Relaxed crystal structures

Sr2Zr7O16 (R-3), relaxed in r2SCAN0:
{"group": "R-3", "cell": {"a": 6.382, "c": 26.716}, "sites": [["Sr", "6c", 0, 0, 0.3336], ["Zr", "3a", 0, 0, 0], ["Zr", "18f", 0.0018, 0.3708, 0.885], ["O", "6c", 0, 0, 0.2366], ["O", "6c", 0, 0, 0.4286], ["O", "18f", 0.0054, 0.2798, 0.9577], ["O", "18f", 0.0133, 0.29, 0.1368]]}

SrNiZr7O16 (P1), relaxed in r2SCAN0:
{"group": "P1", "cell": {"a": 6.289, "b": 6.394, "c": 9.64, "alpha": 70.4, "beta": 70.71, "gamma": 60.66}, "sites": [["Ni", "1a", 0.515, 0.7788, 0.0588], ["Sr", "1a", 0.3157, 0.3576, 0.9969], ["Zr", "1a", -0.0187, 0.01, -0.0034], ["Zr", "1a", 0.1106, 0.746, 0.6589], ["Zr", "1a", 0.8822, 0.257, 0.3404], ["Zr", "1a", 0.4898, 0.1054, 0.661], ["Zr", "1a", 0.5065, 0.8892, 0.3481], ["Zr", "1a", 0.7469, 0.4845, 0.6554], ["Zr", "1a", 0.2531, 0.5084, 0.35], ["O", "1a", 0.7664, 0.762, 0.7029], ["O", "1a", 0.2359, 0.2413, 0.2877], ["O", "1a", 0.5765, 0.5758, 0.2697], ["O", "1a", 0.4246, 0.427, 0.7143], ["O", "1a", 0.0489, 0.7771, 0.8679], ["O", "1a", 0.9708, 0.1988, 0.1365], ["O", "1a", 0.3424, 0.0199, 0.887], ["O", "1a", 0.6505, 0.9603, 0.1155], ["O", "1a", 0.7719, 0.3152, 0.8688], ["O", "1a", 0.2341, 0.6878, 0.1274], ["O", "1a", 0.8461, 0.5933, 0.406], ["O", "1a", 0.1501, 0.4019, 0.5901], ["O", "1a", 0.1661, 0.8419, 0.4117], ["O", "1a", 0.8436, 0.1513, 0.5864], ["O", "1a", 0.5805, 0.1583, 0.4104], ["O", "1a", 0.4141, 0.8481, 0.5886]]}

SrMgZr7O16 (P1), relaxed in r2SCAN0:
{"group": "P1", "cell": {"a": 6.294, "b": 6.387, "c": 9.607, "alpha": 70.35, "beta": 70.58, "gamma": 60.36}, "sites": [["Mg", "1a", 0.5605, 0.7473, 0.0407], ["Sr", "1a", 0.3189, 0.3517, 0.9981], ["Zr", "1a", -0.0121, 0.0052, -0.0015], ["Zr", "1a", 0.1107, 0.7448, 0.6586], ["Zr", "1a", 0.8832, 0.2574, 0.3418], ["Zr", "1a", 0.488, 0.1079, 0.66], ["Zr", "1a", 0.5092, 0.8879, 0.3458], ["Zr", "1a", 0.7468, 0.4848, 0.6568], ["Zr", "1a", 0.2554, 0.5113, 0.3459], ["O", "1a", 0.7648, 0.7627, 0.7046], ["O", "1a", 0.2369, 0.2403, 0.2875], ["O", "1a", 0.577, 0.577, 0.269], ["O", "1a", 0.4252, 0.4265, 0.7166], ["O", "1a", 0.0349, 0.7736, 0.8722], ["O", "1a", 0.968, 0.2078, 0.1338], ["O", "1a", 0.3454, 0.0161, 0.8864], ["O", "1a", 0.659, 0.9563, 0.1161], ["O", "1a", 0.7713, 0.3221, 0.873], ["O", "1a", 0.2437, 0.6812, 0.1234], ["O", "1a", 0.8471, 0.5918, 0.4066], ["O", "1a", 0.1501, 0.4051, 0.5904], ["O", "1a", 0.1637, 0.8437, 0.4107], ["O", "1a", 0.8444, 0.1511, 0.5879], ["O", "1a", 0.5823, 0.1581, 0.4098], ["O", "1a", 0.4126, 0.848, 0.5898]]}

SrMgZr7O16 (P1), relaxed in LDA:
{"group": "P1", "cell": {"a": 6.246, "b": 6.331, "c": 9.524, "alpha": 70.42, "beta": 70.47, "gamma": 60.35}, "sites": [["Mg", "1a", 0.5749, 0.7405, 0.0339], ["Sr", "1a", 0.3215, 0.3489, 0.9991], ["Zr", "1a", -0.0092, 0.0044, -0.0013], ["Zr", "1a", 0.1121, 0.7417, 0.6591], ["Zr", "1a", 0.8857, 0.2588, 0.343], ["Zr", "1a", 0.4904, 0.1092, 0.6595], ["Zr", "1a", 0.5103, 0.8873, 0.3451], ["Zr", "1a", 0.7453, 0.4874, 0.6572], ["Zr", "1a", 0.2602, 0.5105, 0.3448], ["O", "1a", 0.7631, 0.7623, 0.7094], ["O", "1a", 0.2405, 0.2405, 0.2853], ["O", "1a", 0.5811, 0.577, 0.2669], ["O", "1a", 0.4261, 0.4254, 0.7199], ["O", "1a", 0.0312, 0.7679, 0.8757], ["O", "1a", 0.9709, 0.2091, 0.1332], ["O", "1a", 0.3462, 0.0171, 0.8863], ["O", "1a", 0.6606, 0.9571, 0.1154], ["O", "1a", 0.7694, 0.3258, 0.8754], ["O", "1a", 0.2489, 0.6789, 0.1216], ["O", "1a", 0.8504, 0.5898, 0.4065], ["O", "1a", 0.1501, 0.409, 0.5914], ["O", "1a", 0.1645, 0.8457, 0.4098], ["O", "1a", 0.8465, 0.1491, 0.5896], ["O", "1a", 0.5834, 0.158, 0.4096], ["O", "1a", 0.4146, 0.8471, 0.591]]}

SrPdZr7O16 (P1), relaxed in r2SCAN0:
{"group": "P1", "cell": {"a": 6.287, "b": 6.361, "c": 9.675, "alpha": 70.67, "beta": 70.36, "gamma": 60.41}, "sites": [["Pd", "1a", 0.6319, 0.7314, 0.0026], ["Sr", "1a", 0.3284, 0.3414, 1.0008], ["Zr", "1a", -0.0036, 0.0047, 0.0006], ["Zr", "1a", 0.1099, 0.7412, 0.6591], ["Zr", "1a", 0.8878, 0.2526, 0.3444], ["Zr", "1a", 0.4887, 0.1149, 0.6534], ["Zr", "1a", 0.5093, 0.8868, 0.3493], ["Zr", "1a", 0.7461, 0.4851, 0.656], ["Zr", "1a", 0.2563, 0.516, 0.3434], ["O", "1a", 0.7617, 0.7668, 0.6994], ["O", "1a", 0.2395, 0.2412, 0.2855], ["O", "1a", 0.5736, 0.5662, 0.297], ["O", "1a", 0.4226, 0.4286, 0.7222], ["O", "1a", 0.0055, 0.7652, 0.8817], ["O", "1a", 0.961, 0.2183, 0.1318], ["O", "1a", 0.3394, 0.0218, 0.8771], ["O", "1a", 0.6707, 0.9519, 0.1232], ["O", "1a", 0.7826, 0.3165, 0.8695], ["O", "1a", 0.2585, 0.6817, 0.1204], ["O", "1a", 0.8539, 0.5937, 0.4104], ["O", "1a", 0.1547, 0.4112, 0.5895], ["O", "1a", 0.1531, 0.8514, 0.4123], ["O", "1a", 0.8414, 0.1541, 0.5886], ["O", "1a", 0.5865, 0.1478, 0.4104], ["O", "1a", 0.404, 0.8498, 0.5921]]}

SrPdZr7O16 (P1), no spin, relaxed in r2SCAN0:
{"group": "P1", "cell": {"a": 6.346, "b": 6.416, "c": 9.646, "alpha": 70.33, "beta": 71, "gamma": 60.35}, "sites": [["Pd", "1a", 0.4872, 0.7972, 0.0789], ["Sr", "1a", 0.3223, 0.3598, 0.9961], ["Zr", "1a", -0.0158, 0.0151, -0.0045], ["Zr", "1a", 0.1099, 0.7513, 0.6591], ["Zr", "1a", 0.8854, 0.2542, 0.341], ["Zr", "1a", 0.4934, 0.1066, 0.6615], ["Zr", "1a", 0.5064, 0.8933, 0.3501], ["Zr", "1a", 0.7469, 0.4864, 0.6556], ["Zr", "1a", 0.246, 0.509, 0.3553], ["O", "1a", 0.7692, 0.7632, 0.7031], ["O", "1a", 0.2352, 0.2408, 0.2902], ["O", "1a", 0.5681, 0.5815, 0.2758], ["O", "1a", 0.4266, 0.4302, 0.7102], ["O", "1a", 0.0654, 0.784, 0.863], ["O", "1a", 0.9663, 0.2044, 0.1383], ["O", "1a", 0.3412, 0.03, 0.8902], ["O", "1a", 0.6714, 0.9609, 0.1207], ["O", "1a", 0.7711, 0.3126, 0.8667], ["O", "1a", 0.2282, 0.6781, 0.1284], ["O", "1a", 0.8471, 0.5922, 0.4064], ["O", "1a", 0.1495, 0.3996, 0.5917], ["O", "1a", 0.1597, 0.846, 0.4131], ["O", "1a", 0.8441, 0.1521, 0.5878], ["O", "1a", 0.5784, 0.1642, 0.4124], ["O", "1a", 0.4178, 0.8498, 0.5872]]}

SrBiZr7O16 (P1), relaxed in r2SCAN:
{"group": "P1", "cell": {"a": 6.449, "b": 6.427, "c": 9.792, "alpha": 70.07, "beta": 70.09, "gamma": 59.97}, "sites": [["Bi", "1a", 0.6106, 0.7051, 0.006], ["Sr", "1a", 0.3366, 0.3354, 0.9998], ["Zr", "1a", -0.0097, 0.0083, 0.0002], ["Zr", "1a", 0.1095, 0.7452, 0.6605], ["Zr", "1a", 0.8906, 0.2561, 0.3404], ["Zr", "1a", 0.4909, 0.1149, 0.6506], ["Zr", "1a", 0.5107, 0.8885, 0.35], ["Zr", "1a", 0.7473, 0.4838, 0.6516], ["Zr", "1a", 0.2562, 0.5135, 0.3493], ["O", "1a", 0.7613, 0.7602, 0.7112], ["O", "1a", 0.2356, 0.2407, 0.2938], ["O", "1a", 0.5769, 0.5788, 0.2761], ["O", "1a", 0.4267, 0.4285, 0.7132], ["O", "1a", 0.0357, 0.7604, 0.8778], ["O", "1a", 0.9818, 0.2234, 0.1273], ["O", "1a", 0.3239, 0.0279, 0.8688], ["O", "1a", 0.6892, 0.9887, 0.1466], ["O", "1a", 0.7843, 0.2889, 0.8581], ["O", "1a", 0.2403, 0.6809, 0.1263], ["O", "1a", 0.8484, 0.5868, 0.4103], ["O", "1a", 0.1501, 0.4135, 0.5894], ["O", "1a", 0.1575, 0.8465, 0.4119], ["O", "1a", 0.8456, 0.1482, 0.5863], ["O", "1a", 0.5817, 0.1644, 0.4123], ["O", "1a", 0.4117, 0.8498, 0.5896]]}

SrCrZr7O16 (P1), relaxed in r2SCAN0:
{"group": "P1", "cell": {"a": 6.322, "b": 6.41, "c": 9.64, "alpha": 70.29, "beta": 70.69, "gamma": 60.29}, "sites": [["Cr", "1a", 0.5165, 0.7732, 0.0619], ["Sr", "1a", 0.3171, 0.3577, 0.9973], ["Zr", "1a", -0.0174, 0.0094, -0.0025], ["Zr", "1a", 0.1106, 0.7465, 0.6587], ["Zr", "1a", 0.8841, 0.2546, 0.3416], ["Zr", "1a", 0.4902, 0.1054, 0.6615], ["Zr", "1a", 0.5084, 0.8886, 0.3495], ["Zr", "1a", 0.7471, 0.4835, 0.6565], ["Zr", "1a", 0.2514, 0.5076, 0.3509], ["O", "1a", 0.7679, 0.7611, 0.7031], ["O", "1a", 0.2363, 0.2383, 0.2901], ["O", "1a", 0.5735, 0.5776, 0.2706], ["O", "1a", 0.4256, 0.4265, 0.7137], ["O", "1a", 0.0524, 0.7793, 0.8665], ["O", "1a", 0.9745, 0.1986, 0.1369], ["O", "1a", 0.343, 0.0203, 0.8879], ["O", "1a", 0.6625, 0.959, 0.1192], ["O", "1a", 0.7701, 0.3151, 0.8699], ["O", "1a", 0.2335, 0.6791, 0.1274], ["O", "1a", 0.8469, 0.5901, 0.4067], ["O", "1a", 0.1501, 0.4001, 0.5909], ["O", "1a", 0.1645, 0.8418, 0.4122], ["O", "1a", 0.8444, 0.1502, 0.5874], ["O", "1a", 0.5812, 0.159, 0.411], ["O", "1a", 0.4159, 0.8468, 0.5889]]}

SrZr7VO16 (P1), relaxed in r2SCAN0:
{"group": "P1", "cell": {"a": 6.273, "b": 6.384, "c": 9.637, "alpha": 70.47, "beta": 70.03, "gamma": 60.59}, "sites": [["V", "1a", 0.5929, 0.7433, 0.0302], ["Sr", "1a", 0.3204, 0.3459, 1.001], ["Zr", "1a", -0.0071, 0.0037, -0.0009], ["Zr", "1a", 0.1077, 0.7425, 0.6631], ["Zr", "1a", 0.8868, 0.254, 0.344], ["Zr", "1a", 0.4862, 0.1126, 0.6575], ["Zr", "1a", 0.5096, 0.8881, 0.3484], ["Zr", "1a", 0.7465, 0.4853, 0.6575], ["Zr", "1a", 0.2595, 0.5142, 0.3441], ["O", "1a", 0.7609, 0.7665, 0.7006], ["O", "1a", 0.2376, 0.2423, 0.2889], ["O", "1a", 0.587, 0.5717, 0.2721], ["O", "1a", 0.4218, 0.4294, 0.7212], ["O", "1a", 0.0052, 0.7639, 0.8846], ["O", "1a", 0.974, 0.1956, 0.1376], ["O", "1a", 0.3411, 0.0186, 0.8804], ["O", "1a", 0.6592, 0.9625, 0.1216], ["O", "1a", 0.7787, 0.3176, 0.872], ["O", "1a", 0.2568, 0.6803, 0.1205], ["O", "1a", 0.8478, 0.5943, 0.4096], ["O", "1a", 0.1518, 0.41, 0.5903], ["O", "1a", 0.1658, 0.8424, 0.4126], ["O", "1a", 0.8424, 0.1525, 0.5888], ["O", "1a", 0.5824, 0.157, 0.4104], ["O", "1a", 0.4033, 0.8527, 0.5933]]}

SrZnZr7O16 (P1), relaxed in r2SCAN0:
{"group": "P1", "cell": {"a": 6.301, "b": 6.397, "c": 9.639, "alpha": 70.45, "beta": 70.75, "gamma": 60.47}, "sites": [["Zn", "1a", 0.5185, 0.7815, 0.0523], ["Sr", "1a", 0.3149, 0.3601, 0.997], ["Zr", "1a", -0.02, 0.0092, -0.0022], ["Zr", "1a", 0.1106, 0.746, 0.6582], ["Zr", "1a", 0.8821, 0.2572, 0.3408], ["Zr", "1a", 0.4901, 0.1069, 0.6597], ["Zr", "1a", 0.5065, 0.8879, 0.349], ["Zr", "1a", 0.747, 0.4844, 0.656], ["Zr", "1a", 0.2524, 0.509, 0.349], ["O", "1a", 0.7663, 0.7625, 0.7031], ["O", "1a", 0.2361, 0.2395, 0.2886], ["O", "1a", 0.5742, 0.5762, 0.2717], ["O", "1a", 0.4251, 0.4269, 0.7146], ["O", "1a", 0.0482, 0.7791, 0.867], ["O", "1a", 0.973, 0.1991, 0.1361], ["O", "1a", 0.3416, 0.021, 0.8861], ["O", "1a", 0.6539, 0.9585, 0.116], ["O", "1a", 0.7705, 0.3175, 0.8702], ["O", "1a", 0.2325, 0.6838, 0.1273], ["O", "1a", 0.8465, 0.5924, 0.4065], ["O", "1a", 0.1501, 0.4022, 0.5903], ["O", "1a", 0.1644, 0.8425, 0.412], ["O", "1a", 0.8436, 0.1517, 0.5865], ["O", "1a", 0.5813, 0.1576, 0.4104], ["O", "1a", 0.4145, 0.8474, 0.5885]]}

SrMnZr7O16 (P1), relaxed in r2SCAN0:
{"group": "P1", "cell": {"a": 6.371, "b": 6.374, "c": 9.569, "alpha": 70.32, "beta": 70.71, "gamma": 59.38}, "sites": [["Mn", "1a", 0.6135, 0.6564, 0.0041], ["Sr", "1a", 0.3243, 0.3315, 0.9999], ["Zr", "1a", -0.0058, 0.0016, 0.0005], ["Zr", "1a", 0.1123, 0.7468, 0.6566], ["Zr", "1a", 0.8849, 0.259, 0.3409], ["Zr", "1a", 0.4888, 0.1103, 0.6576], ["Zr", "1a", 0.514, 0.8835, 0.3405], ["Zr", "1a", 0.7445, 0.4878, 0.6562], ["Zr", "1a", 0.2588, 0.5107, 0.3437], ["O", "1a", 0.769, 0.7634, 0.7035], ["O", "1a", 0.235, 0.2372, 0.2905], ["O", "1a", 0.577, 0.5806, 0.2617], ["O", "1a", 0.4286, 0.4239, 0.7189], ["O", "1a", 0.0274, 0.78, 0.8712], ["O", "1a", 0.9703, 0.2238, 0.127], ["O", "1a", 0.346, 0.0075, 0.8815], ["O", "1a", 0.679, 0.9728, 0.1276], ["O", "1a", 0.7536, 0.353, 0.8838], ["O", "1a", 0.2411, 0.6706, 0.121], ["O", "1a", 0.8462, 0.5858, 0.4082], ["O", "1a", 0.1497, 0.4068, 0.5914], ["O", "1a", 0.1595, 0.8435, 0.4088], ["O", "1a", 0.8494, 0.1512, 0.5896], ["O", "1a", 0.5832, 0.1637, 0.4107], ["O", "1a", 0.4175, 0.8437, 0.5883]]}

SrZr7SbO16 (P1), relaxed in r2SCAN0:
{"group": "P1", "cell": {"a": 6.422, "b": 6.408, "c": 9.751, "alpha": 70.09, "beta": 70.24, "gamma": 59.81}, "sites": [["Sb", "1a", 0.5594, 0.7254, 0.02], ["Sr", "1a", 0.3259, 0.342, 1.0007], ["Zr", "1a", -0.0231, 0.018, -0.0002], ["Zr", "1a", 0.1069, 0.7495, 0.6633], ["Zr", "1a", 0.8894, 0.2529, 0.3408], ["Zr", "1a", 0.4932, 0.1113, 0.6519], ["Zr", "1a", 0.5092, 0.887, 0.3504], ["Zr", "1a", 0.7438, 0.4857, 0.6527], ["Zr", "1a", 0.251, 0.509, 0.3572], ["O", "1a", 0.7648, 0.7616, 0.706], ["O", "1a", 0.2334, 0.242, 0.2953], ["O", "1a", 0.5714, 0.575, 0.2812], ["O", "1a", 0.4236, 0.4268, 0.7133], ["O", "1a", 0.0482, 0.7729, 0.8729], ["O", "1a", 0.9857, 0.2126, 0.1317], ["O", "1a", 0.3306, 0.019, 0.876], ["O", "1a", 0.6874, 0.9896, 0.1483], ["O", "1a", 0.7727, 0.2976, 0.8614], ["O", "1a", 0.2446, 0.6824, 0.126], ["O", "1a", 0.8472, 0.5881, 0.4107], ["O", "1a", 0.1488, 0.4057, 0.5912], ["O", "1a", 0.1553, 0.8458, 0.4142], ["O", "1a", 0.8437, 0.1507, 0.5873], ["O", "1a", 0.5792, 0.1625, 0.4158], ["O", "1a", 0.414, 0.8468, 0.5896]]}

SrCaZr7O16 (R3), relaxed in r2SCAN0:
{"group": "R3", "cell": {"a": 6.357, "c": 26.577}, "sites": [["Sr", "3a", 0, 0, 0], ["Ca", "3a", 0, 0, 0.333], ["Zr", "3a", 0, 0, 0.6664], ["Zr", "9b", 0.0005, 0.6289, 0.552], ["Zr", "9b", 0.0385, 0.336, 0.1143], ["O", "3a", 0, 0, 0.0943], ["O", "3a", 0, 0, 0.2399], ["O", "3a", 0, 0, 0.4289], ["O", "3a", 0, 0, 0.9038], ["O", "9b", 0.0131, 0.7235, 0.803], ["O", "9b", 0.0527, 0.6668, 0.2917], ["O", "9b", 0.0565, 0.3758, 0.1966], ["O", "9b", 0.0582, 0.3782, 0.3744]]}
